Relaxed point defects in LiNb3O8 (P-421m)

Each is one defect in a periodic cell, named by the atoms that it adds and removes. Nearby atoms may have rearranged, and its site needn't be the most stable one. Unless it was free, the lattice is the bulk crystal's, which may come from another functional.

Li in place of one Nb atom (Li9Nb23O64, charge -4), loosely relaxed in r2SCAN:
96
Lattice="9.4935 0 0 0 9.4935 0 0 0 12.2415" pbc="T T T"
O 5.696 8.066 0.642
O 3.783 1.402 0.72
O 8.499 1.377 0.671
O 0.977 3.347 0.663
O 5.708 3.342 0.719
Nb 2.356 4.719 0.689
Nb 7.068 4.796 0.686
O 3.78 6.152 0.655
O 8.521 6.157 0.72
O 0.97 8.081 0.719
Nb 2.423 9.441 0.684
Nb 7.098 9.461 0.681
O 1.425 0.945 2.274
O 6.193 0.904 2.255
Li 4.745 2.373 2.296
O 3.289 3.834 2.263
O 8.067 3.796 2.274
O 6.249 5.614 2.33
O 1.459 5.661 2.259
Li -0.001 7.118 2.296
Li 4.744 7.113 2.286
O 3.245 8.62 2.328
O 8.023 8.566 2.26
Li 0 2.371 2.424
Nb 2.247 0.122 3.731
Nb 7.244 0.133 3.686
Nb 2.233 4.615 3.697
Nb 7.246 4.616 3.734
O 3.772 1.422 3.926
O 8.51 1.39 3.872
O 5.722 3.318 3.926
O 0.976 3.351 3.873
O 3.765 6.136 3.918
O 8.547 6.141 3.925
O 0.95 8.092 3.926
O 5.727 8.097 3.917
Nb 4.743 7.12 5.146
Nb 4.74 2.375 5.257
Li 9.478 2.366 5.281
Nb 9.486 7.123 5.257
O 1.486 0.886 5.373
O 6.162 0.933 5.378
O 3.329 3.812 5.378
O 8.008 3.858 5.374
O 1.44 5.703 5.38
O 6.177 5.69 5.38
O 3.318 8.55 5.379
O 8.054 8.536 5.377
Nb 2.35 0.022 6.94
O 3.798 1.457 6.87
O 5.696 3.288 6.867
Nb 7.135 4.73 6.939
O 3.81 6.181 6.876
O 8.579 6.169 6.869
O 0.917 8.068 6.867
O 5.69 8.061 6.874
Nb 7.166 0.055 6.986
O 8.511 1.39 6.994
O 1 3.372 7.004
Nb 2.356 4.739 6.993
O 6.096 0.944 8.31
O 1.41 0.962 8.322
O 3.402 3.807 8.313
O 8.081 3.785 8.322
O 6.154 5.714 8.284
O 1.433 5.777 8.315
O 3.339 8.528 8.283
O 8.062 8.472 8.308
Nb 0.025 2.404 8.485
Nb 4.775 7.154 8.462
Nb 4.746 2.376 8.587
Nb 9.49 7.127 8.586
O 8.589 1.469 9.941
O 3.841 6.214 9.905
O 5.661 8.034 9.918
Li 2.352 0.021 9.951
Li 7.121 -0.001 9.978
O 3.807 1.475 9.951
O 0.911 3.284 9.95
O 5.688 3.27 9.953
Li 7.142 4.725 9.952
Li 2.382 4.753 9.981
O 8.596 6.181 9.951
O 0.898 8.061 9.953
O 6.13 0.961 11.529
O 3.365 3.782 11.529
O 1.411 5.735 11.531
O 6.161 5.702 11.502
Nb 4.715 7.086 11.517
O 3.332 8.534 11.503
O 8.086 8.501 11.527
O 1.41 0.963 11.602
Nb 9.462 2.341 11.557
Nb 4.747 2.369 11.62
O 8.086 3.782 11.604
Nb 0.004 7.113 11.62

Nb in place of one O atom (Li8Nb25O63, charge +1), loosely relaxed in r2SCAN:
96
Lattice="9.4935 0 0 0 9.4935 0 0 0 12.2415" pbc="T T T"
Nb 2.298 0.187 0.594
Nb 2.256 4.647 0.609
Nb 7.053 4.938 0.636
Nb 7.043 9.427 0.601
O 8.481 1.387 0.701
O 3.762 1.463 0.683
O 0.947 3.279 0.674
O 8.512 6.217 0.702
O 5.723 8.006 0.682
O 0.996 8.108 0.73
O 5.747 3.366 0.754
O 3.732 6.122 0.755
O 6.131 0.869 2.231
Li 9.463 2.356 2.226
O 8.076 3.843 2.247
O 3.337 8.562 2.232
O 1.46 0.898 2.305
Li 4.725 2.357 2.282
O 3.285 3.82 2.295
O 1.421 5.631 2.28
O 6.21 5.64 2.345
Li 0.007 7.13 2.279
Li 4.769 7.094 2.29
O 8.051 8.599 2.277
Nb 7.135 0.056 3.603
Nb 7.175 4.61 3.647
Nb 2.375 4.752 3.628
Nb 2.424 9.357 3.599
O 8.358 1.543 3.848
O 3.769 1.376 3.887
O 8.486 6.145 3.949
O 1.02 8.041 3.911
O 5.756 8.076 3.923
O 1.023 3.336 3.994
O 5.761 3.287 3.993
O 3.74 6.157 4.009
Nb 0.089 2.19 5.209
Nb 4.744 2.211 5.23
Nb 9.434 7.128 5.231
Nb 4.791 7.171 5.242
O 8.11 8.652 5.317
O 1.484 0.877 5.362
O 6.161 0.888 5.392
O 3.354 3.759 5.369
O 8.125 3.863 5.393
O 1.409 5.636 5.416
O 6.133 5.642 5.381
O 3.375 8.59 5.361
Nb 0.078 4.607 6.74
O 8.604 1.419 6.845
O 3.797 1.432 6.865
O 5.631 3.28 6.907
O 3.842 6.285 6.908
O 8.363 6.395 6.89
O 0.981 8.029 6.851
O 5.785 8.009 6.88
Nb 2.768 4.658 6.99
Nb 6.821 4.756 6.993
Nb 2.367 9.405 6.975
Nb 7.236 9.474 6.991
O 1.331 5.647 8.147
O 8.203 3.838 8.156
O 1.442 0.949 8.291
O 6.143 0.898 8.271
O 3.416 8.594 8.318
O 3.333 3.661 8.444
O 6.109 5.69 8.438
O 8.184 8.607 8.361
Nb 0.154 2.386 8.545
Nb 4.708 2.174 8.639
Nb 9.492 7.093 8.609
Nb 4.834 7.245 8.635
O 8.46 1.599 9.916
O 5.672 3.214 9.921
O 3.795 6.286 9.924
Li 7.146 0.03 9.955
O 3.818 1.378 10.025
O 0.931 3.284 9.977
Li 2.381 4.712 9.973
Li 7.092 4.769 9.99
O 8.575 6.209 9.95
O 0.967 8.008 9.953
O 5.692 8.09 10.011
Li 2.356 9.487 9.968
O 1.319 0.976 11.476
O 6.135 0.971 11.536
Nb 9.259 2.375 11.545
O 3.369 3.817 11.515
O 1.39 5.71 11.529
O 6.074 5.715 11.494
O 8.119 8.558 11.494
Nb 4.819 2.475 11.643
O 8.046 3.866 11.563
Nb 0.058 7.206 11.628
O 3.297 8.566 11.559
Nb 4.544 7.103 11.652

Nb in place of one O atom (Li8Nb25O63, charge +3), loosely relaxed in r2SCAN:
96
Lattice="9.4935 0 0 0 9.4935 0 0 0 12.2415" pbc="T T T"
Nb 2.781 4.525 0.589
Nb 6.827 4.957 0.639
O 8.433 6.336 0.629
O 5.767 8.045 0.645
Nb 2.368 0.137 0.719
O 3.857 1.398 0.697
O 5.565 3.451 0.656
O 3.792 6.179 0.667
O 1.047 8.112 0.711
Nb 7.218 9.303 0.698
O 8.552 1.405 0.871
Nb 0.04 4.631 1.057
O 6.191 0.924 2.25
Li 4.735 2.342 2.291
O 3.227 3.766 2.326
O 8.172 3.846 2.35
O 1.295 5.611 2.341
O 6.151 5.622 2.342
Li 4.752 7.142 2.275
Li 0.06 7.396 2.338
O 3.319 8.57 2.28
O 1.487 0.893 2.356
O 8.038 8.623 2.361
Li 9.382 1.957 2.473
Nb 7.015 0.139 3.7
Nb 2.374 4.86 3.749
Nb 2.414 9.349 3.71
Nb 7.07 4.619 3.771
O 3.794 1.351 3.906
O 0.957 3.31 3.853
O 5.741 3.267 3.942
O 8.479 6.149 3.887
O 3.744 6.171 3.926
O 5.703 8.095 3.885
O 8.477 1.405 4.032
O 0.99 8.045 3.972
Nb 0.129 2.395 5.243
Nb 9.331 7.097 5.226
Nb 4.595 2.308 5.281
O 3.274 3.795 5.324
O 6.188 5.666 5.329
Nb 4.844 7.18 5.265
O 1.462 0.939 5.372
O 6.143 0.91 5.389
O 8.082 3.832 5.377
O 1.397 5.637 5.368
O 3.335 8.547 5.387
O 8.024 8.534 5.373
O 3.797 1.433 6.845
O 5.688 8.033 6.829
O 8.564 1.445 6.87
O 0.936 3.315 6.854
O 5.675 3.306 6.853
O 3.814 6.17 6.853
O 8.556 6.17 6.857
O 0.927 8.041 6.875
Nb 7.21 0.116 6.994
Nb 7.069 4.641 7.002
Nb 2.408 4.851 7.002
Nb 2.269 9.404 7.014
O 1.438 1.004 8.327
O 6.106 0.951 8.265
O 3.306 3.736 8.276
O 8.116 3.812 8.311
O 1.367 5.687 8.314
O 6.17 5.745 8.281
O 3.382 8.534 8.268
O 8.054 8.482 8.304
Nb 9.365 7.039 8.547
Nb 4.822 7.179 8.538
Nb 4.692 2.339 8.568
Nb 0.134 2.5 8.572
O 8.527 1.498 9.829
Li 2.394 0.009 9.934
O 5.697 3.238 9.903
Li 2.38 4.668 9.918
Li 7.064 4.808 9.914
O 3.808 6.275 9.904
O 0.944 7.989 9.895
O 5.663 8.095 9.944
Li 7.16 9.479 9.942
O 3.886 1.376 9.96
O 0.866 3.333 10.023
O 8.599 6.179 10.003
O 3.339 3.636 11.333
O 6.1 5.759 11.386
Nb 4.911 2.235 11.544
Nb 9.221 2.16 11.545
Nb 0.189 7.189 11.538
Nb 4.613 7.228 11.503
O 3.296 8.6 11.526
O 8.252 8.634 11.506
O 6.34 0.997 11.567
O 1.411 1.155 11.668
O 8.163 3.833 11.812
O 1.337 5.56 11.804

Nb in place of one O atom (Li8Nb25O63, charge +5), loosely relaxed in r2SCAN:
96
Lattice="9.4935 0 0 0 9.4935 0 0 0 12.2415" pbc="T T T"
O 8.49 1.379 0.646
O 5.607 3.312 0.572
Nb 2.784 4.562 0.642
Nb 6.785 4.736 0.641
O 3.814 6.173 0.637
O 0.989 8.089 0.552
Nb 7.18 9.37 0.648
O 3.785 1.368 0.738
O 5.709 8.061 0.741
Nb 2.31 9.45 0.694
O 8.46 6.252 0.958
Nb 0.091 4.763 1.718
O 1.368 0.9 2.285
O 6.212 0.905 2.278
Li 9.199 1.863 2.326
Li 4.738 2.261 2.279
O 3.318 3.769 2.348
O 6.11 5.601 2.261
Li 4.711 7.186 2.29
Li 0.166 7.572 2.284
O 3.212 8.593 2.29
O 8.11 8.665 2.312
O 7.985 3.794 2.356
O 1.553 5.797 2.407
O 0.812 3.5 3.621
Nb 2.304 0.037 3.683
Nb 7.076 0.03 3.662
Nb 6.886 4.745 3.809
Nb 2.612 4.799 3.835
O 8.62 6.016 3.787
O 3.777 1.374 3.903
O 5.658 3.325 3.94
O 3.896 6.145 3.944
O 5.712 8.092 3.871
O 8.502 1.396 4.025
O 0.959 8.124 4.012
Nb 0.065 2.53 5.101
Nb 9.399 7.024 5.18
O 1.457 1.063 5.348
Nb 4.72 2.2 5.309
O 8.038 3.832 5.335
O 1.461 5.655 5.338
O 6.235 5.753 5.347
Nb 4.774 7.347 5.323
O 6.181 0.902 5.369
O 3.238 3.733 5.353
O 8.026 8.464 5.364
O 3.294 8.589 5.357
O 3.802 1.417 6.85
O 8.583 1.453 6.813
O 5.662 3.346 6.813
O 0.896 3.359 6.83
O 3.837 6.17 6.816
O 8.593 6.145 6.858
O 0.932 8.059 6.858
O 5.69 8.076 6.86
Nb 2.269 0.014 7
Nb 7.288 0.052 6.99
Nb 2.437 4.82 7.009
Nb 7.137 4.782 6.999
O 6.184 0.979 8.229
O 3.309 8.518 8.247
O 1.362 0.991 8.337
O 3.347 3.746 8.272
O 8.023 3.756 8.309
O 1.438 5.722 8.311
O 6.127 5.743 8.275
O 8.124 8.501 8.34
Nb 0.072 2.517 8.444
Nb 4.88 2.449 8.517
Nb 4.706 7.135 8.566
Nb 0.078 7.168 8.567
O 3.879 1.398 9.832
Li 6.99 4.898 9.846
O 8.532 1.506 9.906
O 0.827 3.359 9.922
Li 2.466 4.603 9.89
O 8.66 6.114 9.929
O 3.81 6.227 9.949
O 5.65 8.058 9.915
Li 2.391 9.482 9.914
Li 7.129 9.453 9.918
O 5.698 3.252 9.97
O 0.945 7.949 10.028
Nb 9.355 2.25 11.425
O 3.256 3.595 11.399
O 6.188 0.876 11.51
Nb 4.683 2.05 11.484
O 6.218 5.762 11.454
Nb 4.724 7.266 11.547
O 3.364 8.624 11.492
Nb 9.441 6.903 11.571
O 8.092 8.379 11.564
O 1.434 1.219 11.684
O 1.223 5.465 12.039
O 8.522 3.937 12.132

Nb in place of one O atom (Li8Nb25O63, charge +7), loosely relaxed in r2SCAN:
96
Lattice="9.4935 0 0 0 9.4935 0 0 0 12.2415" pbc="T T T"
O 3.731 6.113 0.508
O 0.998 7.993 0.53
Nb 2.275 0.03 0.634
O 8.518 1.404 0.644
O 5.133 3.622 0.606
Nb 6.694 4.715 0.562
Nb 6.931 0.217 0.749
O 3.747 1.383 0.715
O 0.973 3.749 0.697
O 5.651 8.198 0.693
Nb 2.983 4.431 0.807
O 8.686 6 0.754
Nb 0.025 4.847 2.066
O 8.039 8.644 2.222
O 1.361 0.838 2.276
Li 9.277 1.913 2.312
Li 4.724 2.23 2.295
O 7.939 3.747 2.261
O 1.791 5.662 2.27
O 6.237 5.687 2.258
Li 4.797 7.24 2.293
Li 0.204 7.782 2.261
O 3.245 8.575 2.25
O 6.24 0.987 2.368
O 3.367 3.63 2.496
Nb 2.411 0.008 3.638
O 0.817 3.554 3.691
O 8.761 5.964 3.675
Nb 7.239 9.415 3.718
Nb 6.877 4.786 3.821
O 3.823 1.352 3.896
O 5.653 3.364 3.929
Nb 2.691 4.786 3.914
O 3.98 6.122 3.935
O 5.722 8.14 3.883
O 8.548 1.377 4.01
O 0.982 8.115 3.983
Nb 0.104 2.481 5.159
Nb 0.041 7.063 5.226
O 1.486 1.074 5.328
Nb 4.808 2.178 5.275
O 8.043 3.85 5.309
O 1.513 5.667 5.321
O 6.297 5.802 5.343
Nb 4.801 7.352 5.329
O 8.052 8.434 5.331
O 3.293 8.567 5.331
O 6.237 0.905 5.37
O 3.286 3.704 5.398
O 3.852 1.396 6.838
O 8.599 1.455 6.795
O 5.684 3.348 6.802
O 0.9 3.387 6.85
O 3.865 6.155 6.804
O 0.948 8.038 6.779
O 8.652 6.134 6.871
O 5.714 8.109 6.852
Nb 2.341 0.024 6.993
Nb 7.291 0.054 7.024
Nb 2.446 4.775 7.029
Nb 7.21 4.761 6.996
O 3.3 8.475 8.222
O 1.38 0.982 8.304
O 6.242 0.998 8.288
O 3.354 3.735 8.277
O 8.029 3.721 8.316
O 6.182 5.745 8.257
O 1.505 5.761 8.336
O 8.163 8.484 8.299
Nb 4.917 2.461 8.448
Nb 0.081 2.468 8.514
Nb 4.739 7.077 8.539
Nb 0.078 7.095 8.565
O 3.835 1.403 9.764
Li 2.499 4.666 9.846
O 0.832 3.43 9.922
Li 7.119 4.776 9.942
O 3.846 6.214 9.928
O 5.609 8.117 9.893
Li 2.346 9.467 9.884
Li 7.055 0.11 9.95
O 8.615 1.522 9.958
O 5.574 3.305 9.965
O 8.682 6.139 9.961
O 0.863 8.046 10.024
O 3.104 3.659 11.336
Nb 4.476 2.178 11.372
O 6.128 1.142 11.536
Nb 9.37 2.425 11.492
O 6.236 5.912 11.489
Nb 4.715 7.348 11.498
Nb 9.201 7.326 11.516
O 3.299 8.622 11.457
O 7.912 8.581 11.524
O 1.403 1.168 11.626
O 7.925 3.76 11.679

Nb in place of one O atom (Li8Nb25O63, charge +4, atomic moments summing to 0.9 μB), loosely relaxed in r2SCAN:
96
Lattice="9.4935 0 0 0 9.4935 0 0 0 12.2415" pbc="T T T"
O 5.627 3.373 0.577
Nb 2.806 4.521 0.647
O 3.804 6.173 0.64
O 0.992 8.118 0.587
Nb 2.3 0.063 0.706
O 3.821 1.372 0.732
O 8.515 1.359 0.674
Nb 6.799 4.857 0.662
O 5.707 8.068 0.722
Nb 7.208 9.316 0.656
O 8.466 6.238 0.894
Nb 0.129 4.648 1.583
O 1.419 0.88 2.326
O 6.217 0.944 2.257
Li 9.264 1.843 2.344
Li 4.74 2.292 2.292
O 6.11 5.637 2.296
Li 4.729 7.176 2.289
Li 0.105 7.478 2.311
O 3.245 8.562 2.265
O 8.079 8.661 2.338
O 3.322 3.767 2.372
O 7.96 3.769 2.362
O 1.541 5.81 2.387
O 0.804 3.478 3.587
Nb 7.042 0.111 3.673
Nb 2.367 9.395 3.697
Nb 6.955 4.665 3.785
Nb 2.546 4.877 3.789
O 8.574 6.055 3.813
O 3.801 1.332 3.889
O 3.86 6.186 3.949
O 5.691 8.137 3.867
O 8.503 1.412 4.027
O 5.648 3.318 3.962
O 0.959 8.092 4.01
Nb 0.142 2.502 5.099
Nb 9.333 7.038 5.205
O 1.474 1.055 5.331
Nb 4.626 2.232 5.297
O 3.216 3.738 5.331
O 8.055 3.838 5.348
O 1.432 5.643 5.346
O 6.228 5.751 5.338
Nb 4.868 7.288 5.319
O 6.169 0.927 5.38
O 8.007 8.489 5.36
O 3.312 8.572 5.376
O 8.597 1.467 6.803
O 5.658 3.344 6.824
O 0.9 3.353 6.825
O 3.831 6.179 6.826
O 3.798 1.416 6.863
O 8.579 6.152 6.863
O 0.919 8.058 6.854
O 5.686 8.087 6.871
Nb 7.273 0.109 6.984
Nb 7.107 4.693 6.994
Nb 2.426 4.85 6.993
Nb 2.27 9.429 6.997
O 6.176 0.998 8.236
O 1.39 0.993 8.323
O 3.326 3.744 8.262
O 8.056 3.766 8.309
O 1.408 5.715 8.302
O 6.146 5.751 8.267
O 3.319 8.509 8.261
O 8.107 8.508 8.318
Nb 4.799 2.412 8.543
Nb 0.12 2.5 8.466
Nb 4.751 7.131 8.573
Nb 9.469 7.106 8.585
O 3.892 1.382 9.88
O 8.541 1.511 9.889
O 5.698 3.26 9.941
O 0.843 3.355 9.939
Li 2.453 4.608 9.9
Li 6.974 4.894 9.864
O 3.807 6.233 9.941
O 5.64 8.081 9.928
Li 7.149 9.443 9.929
Li 2.392 9.459 9.912
O 8.619 6.115 9.958
O 0.939 7.933 9.998
O 3.285 3.582 11.382
O 6.177 5.782 11.439
O 6.237 0.898 11.524
Nb 4.781 2.112 11.513
Nb 9.306 2.265 11.454
Nb 4.655 7.276 11.548
O 8.111 8.402 11.535
O 3.319 8.626 11.505
Nb 0.044 6.952 11.596
O 1.435 1.248 11.688
O 1.264 5.46 11.98
O 8.452 3.938 12.06

Nb in place of one O atom (Li8Nb25O63, charge +6, atomic moments summing to 0.8 μB), loosely relaxed in r2SCAN:
96
Lattice="9.4935 0 0 0 9.4935 0 0 0 12.2415" pbc="T T T"
O 8.511 1.367 0.649
O 5.639 3.304 0.58
Nb 6.77 4.778 0.61
O 3.875 6.268 0.623
O 1.037 8.076 0.554
Nb 2.346 0.018 0.702
Nb 7.054 0.102 0.728
O 3.811 1.376 0.743
Nb 2.788 4.789 0.651
O 5.745 8.091 0.73
O 8.4 6.253 0.93
Nb 0.001 4.891 1.843
O 3.292 3.773 2.249
O 1.357 0.881 2.295
O 6.241 0.906 2.33
Li 9.222 1.921 2.326
Li 4.737 2.282 2.284
O 6.099 5.597 2.261
Li 4.758 7.207 2.263
Li 0.223 7.695 2.292
O 3.225 8.605 2.281
O 8.104 8.641 2.282
O 7.967 3.778 2.384
O 1.619 5.776 2.444
Nb 2.313 0.025 3.689
O 0.841 3.479 3.661
O 8.698 5.957 3.711
Nb 7.194 9.406 3.712
Nb 2.671 4.704 3.83
Nb 6.836 4.699 3.8
O 3.767 1.377 3.887
O 5.581 3.336 3.94
O 5.713 8.083 3.851
O 8.529 1.361 4.016
O 3.926 6.082 3.959
O 0.962 8.113 4.031
Nb 0.061 2.51 5.11
Nb 9.45 6.94 5.173
Nb 4.733 2.114 5.325
O 8.026 3.804 5.319
O 1.49 5.628 5.324
O 6.281 5.766 5.34
Nb 4.783 7.328 5.297
O 8.034 8.418 5.343
O 3.305 8.574 5.347
O 6.201 0.873 5.365
O 1.463 1.044 5.357
O 3.233 3.685 5.382
O 8.578 1.421 6.82
O 0.896 3.344 6.833
O 5.665 3.323 6.802
O 8.616 6.117 6.849
O 3.842 6.153 6.81
O 0.936 8.016 6.832
O 5.697 8.061 6.842
O 3.809 1.391 6.86
Nb 7.275 0.004 7.01
Nb 7.117 4.741 6.987
Nb 2.445 4.782 7.003
Nb 2.228 9.45 6.989
O 6.193 0.955 8.245
O 3.311 8.501 8.236
O 1.354 0.96 8.335
O 3.367 3.744 8.274
O 8.037 3.745 8.295
O 1.448 5.691 8.312
O 6.127 5.726 8.258
O 8.144 8.469 8.33
Nb 0.066 2.474 8.416
Nb 4.875 2.415 8.51
Nb 4.665 7.084 8.527
Nb 0.035 7.06 8.585
O 3.835 1.445 9.846
Li 6.969 4.89 9.837
O 5.671 8.075 9.846
O 8.515 1.504 9.915
O 0.831 3.329 9.91
Li 2.481 4.575 9.869
Li 2.39 9.463 9.89
Li 7.115 9.486 9.919
O 5.691 3.255 9.952
O 8.634 6.103 9.96
O 3.816 6.256 9.966
O 0.934 7.931 10.016
Nb 9.341 2.302 11.392
O 6.177 5.775 11.422
O 6.132 0.911 11.48
Nb 4.631 2.162 11.478
O 3.284 3.715 11.457
Nb 4.816 7.404 11.476
O 3.369 8.66 11.481
Nb 9.359 7.125 11.576
O 8.052 8.433 11.59
O 1.427 1.288 11.739
O 8.458 3.897 12.147
O 1.077 5.35 12.217

Nb in place of one Li atom (Li7Nb25O64, charge +4), loosely relaxed in r2SCAN:
96
Lattice="9.4935 0 0 0 9.4935 0 0 0 12.2415" pbc="T T T"
Nb 2.519 4.654 0.622
Nb 7.005 4.699 0.61
Nb 2.37 9.348 0.616
O 3.753 1.355 0.684
O 0.924 3.27 0.746
O 5.634 3.363 0.715
O 3.788 6.13 0.714
O 8.443 6.158 0.688
O 0.964 8.045 0.72
O 5.707 8.04 0.651
Nb 7.146 9.277 0.676
O 8.569 1.422 0.908
Nb 0.083 2.47 2.249
O 6.164 0.926 2.258
O 1.435 0.967 2.343
Li 4.699 2.399 2.29
O 3.207 3.822 2.324
O 8.083 3.812 2.322
O 6.222 5.64 2.282
O 1.394 5.665 2.27
Li 4.739 7.115 2.251
Li 9.463 7.137 2.297
O 3.271 8.601 2.28
O 8 8.604 2.347
Nb 6.979 0.104 3.681
Nb 2.29 4.897 3.665
Nb 7.093 4.851 3.736
Nb 2.452 9.489 3.734
O 8.56 1.462 3.811
O 0.914 3.305 3.863
O 5.747 3.354 3.925
O 3.774 6.174 3.892
O 1.029 8.073 3.938
O 5.704 8.104 3.923
O 3.822 1.365 3.976
O 8.527 6.15 3.965
Nb 4.731 7.137 5.223
Nb 4.718 2.509 5.265
O 3.293 3.819 5.349
Nb 9.453 7.26 5.267
O 1.406 0.938 5.355
O 6.245 0.982 5.37
Nb 9.401 2.314 5.382
O 8.057 3.781 5.361
O 1.418 5.655 5.36
O 6.17 5.686 5.352
O 3.312 8.55 5.362
O 8.085 8.621 5.353
O 3.821 1.413 6.839
O 0.937 3.308 6.806
O 3.813 6.198 6.849
O 8.54 6.185 6.839
O 5.683 8.062 6.839
O 8.569 1.453 6.894
O 5.693 3.323 6.871
O 0.965 8.049 6.867
Nb 7.045 0.011 7.014
Nb 2.409 0.073 7
Nb 7.167 4.806 7.007
Nb 2.395 4.861 6.972
O 1.423 1.025 8.31
O 6.136 0.99 8.306
O 3.282 3.746 8.269
O 8.138 3.804 8.311
O 1.35 5.674 8.302
O 6.136 5.735 8.281
O 3.352 8.523 8.284
O 8.097 8.536 8.272
Nb 0.14 2.535 8.503
Nb 4.759 2.468 8.588
Nb 0.035 7.198 8.592
Nb 4.778 7.182 8.558
O 8.582 1.453 9.8
Li 2.395 -0.001 9.938
O 3.886 1.43 9.948
Li 7.131 4.757 9.937
O 3.835 6.205 9.906
O 0.967 8.021 9.949
O 5.669 3.314 9.951
Li 2.38 4.731 9.96
O 8.578 6.233 9.951
O 5.671 8.042 9.957
Li 7.141 9.479 9.951
O 0.878 3.252 10.071
Nb 9.318 2.147 11.409
O 3.35 3.721 11.506
O 6.147 5.687 11.472
Nb 4.706 7.031 11.521
O 3.341 8.495 11.493
O 8.217 8.615 11.537
O 1.329 0.945 11.62
O 6.314 1.022 11.6
Nb 4.782 2.189 11.603
O 8.087 3.675 11.643
O 1.413 5.641 11.579
Nb 0.004 6.964 11.613
